Relaxed crystal structures

CuMg9O10 (C2/m), relaxed in r2SCAN+U:
{"group": "C2/m", "cell": {"a": 12.829, "b": 2.992, "c": 9.898, "beta": 101.34}, "sites": [["Cu", "2a", 0, 0, 0], ["Mg", "2d", 0, 0.5, 0.5], ["Mg", "4i", 0.1009, 0, 0.3021], ["Mg", "4i", 0.1995, 0, 0.6004], ["Mg", "4i", 0.3022, 0, 0.898], ["Mg", "4i", 0.4028, 0, 0.2004], ["O", "4i", 0.0498, 0, 0.6493], ["O", "4i", 0.1469, 0, 0.9522], ["O", "4i", 0.2517, 0, 0.2485], ["O", "4i", 0.3491, 0, 0.5487], ["O", "4i", 0.4469, 0, 0.841]]}

CuB4O7 (Cmcm), relaxed in HSE06:
{"group": "Cmcm", "cell": {"a": 10.781, "b": 6.482, "c": 5.102}, "sites": [["Cu", "4c", 0, 0.223, 0.25], ["B", "8e", 0.2036, 0, 0], ["B", "8g", 0.1144, 0.6886, 0.25], ["O", "4c", 0, 0.5784, 0.25], ["O", "8g", 0.2202, 0.5239, 0.25], ["O", "16h", 0.1272, 0.1825, 0.5205]]}

Gd3CuO6 (Cmc21), relaxed in r2SCAN+U:
{"group": "Cmc2_1", "cell": {"a": 8.931, "b": 11.176, "c": 5.527}, "sites": [["Gd", "8b", 0.1929, 0.1062, 0], ["Gd", "4a", 0, 0.3961, 0.0453], ["Cu", "4a", 0, 0.1866, 0.4735], ["O", "8b", 0.1601, 0.5144, 0.2702], ["O", "8b", 0.1553, 0.2597, 0.2897], ["O", "4a", 0, 0.0405, 0.2921], ["O", "4a", 0, 0.2161, 0.8086]]}
